Relaxed crystal structures

Sb4Se5S (P-3m1), relaxed in r2SCAN+rVV10:
{"group": "P-3m1", "cell": {"a": 3.944, "c": 19.859}, "sites": [["Sb", "2d", "1/3", "2/3", 0.0965], ["Sb", "2d", "1/3", "2/3", 0.596], ["Se", "1a", 0, 0, 0], ["Se", "2c", 0, 0, 0.3215], ["Se", "2d", "1/3", "2/3", 0.8239], ["S", "1b", 0, 0, 0.5]]}

Sb4Se5S (Pmn21), relaxed in r2SCAN+rVV10:
{"group": "Pmn2_1", "cell": {"a": 3.965, "b": 12.014, "c": 11.55}, "sites": [["Sb", "2a", 0, 0.2782, 0.175], ["Sb", "2a", 0.5, 0.3984, 0.4623], ["Se", "2a", 0.5, 0.3725, 0.0544], ["Se", "2a", 0, 0.4613, 0.3037], ["S", "2a", 0.5, 0.2108, 0.3771], ["Sb", "2a", 0.5, 0.2177, 0.8272], ["Sb", "2a", 0, 0.1129, 0.5294], ["Se", "2a", 0, 0.1177, 0.942], ["Se", "2a", 0.5, 0.0429, 0.6842], ["Se", "2a", 0, 0.3073, 0.6274]]}

Sb4Se5S (P-1), relaxed in r2SCAN+rVV10:
{"group": "P-1", "cell": {"a": 12.961, "b": 10.224, "c": 4.279, "alpha": 90.31, "beta": 90.54, "gamma": 89.64}, "sites": [["Sb", "2i", 0.2564, 0.1831, 0.8939], ["Sb", "2i", 0.4871, 0.3252, 0.3962], ["Se", "2i", 0.3969, 0.106, 0.4959], ["Se", "2i", 0.3422, 0.41, 0.0006], ["S", "2i", 0.1197, 0.2884, 0.549], ["Sb", "2i", 0.7604, 0.3198, 0.3949], ["Sb", "2i", 0.9916, 0.1769, 0.8938], ["Se", "2i", 0.8991, 0.3963, -0.0056], ["Se", "2i", 0.8471, 0.0922, 0.5006], ["Se", "2i", 0.6201, 0.2015, 0.028]]}

Sb4Se5S (P21/m), relaxed in r2SCAN+rVV10:
{"group": "P2_1/m", "cell": {"a": 12.2, "b": 3.961, "c": 11.495, "beta": 82.11}, "sites": [["Sb", "2e", 0.0308, 0.25, 0.6563], ["Sb", "2e", 0.1429, 0.75, 0.9356], ["Se", "2e", 0.1327, 0.75, 0.5282], ["Se", "2e", 0.2117, 0.25, 0.7736], ["Se", "2e", 0.9474, 0.75, 0.8767], ["Sb", "2e", 0.527, 0.25, 0.6626], ["Sb", "2e", 0.637, 0.75, 0.9442], ["Se", "2e", 0.6285, 0.75, 0.5358], ["Se", "2e", 0.7054, 0.25, 0.7809], ["S", "2e", 0.4531, 0.75, 0.8856]]}

Sb4Se5S (P21/c), relaxed in r2SCAN+rVV10:
{"group": "P2_1/c", "cell": {"a": 7.926, "b": 11.576, "c": 11.996, "beta": 90.03}, "sites": [["Sb", "4e", 0.1268, 0.1739, 0.5313], ["Sb", "4e", 0.6233, 0.1727, 0.5294], ["Sb", "4e", 0.3815, 0.4703, 0.6402], ["Sb", "4e", 0.8739, 0.4618, 0.6451], ["Se", "4e", 0.3751, 0.0544, 0.6299], ["Se", "4e", 0.8752, 0.0568, 0.6256], ["Se", "4e", 0.1283, 0.311, 0.7093], ["Se", "4e", 0.6235, 0.3075, 0.7094], ["S", "4e", 0.3751, 0.3817, 0.4541], ["Se", "4e", 0.8757, 0.369, 0.4477]]}
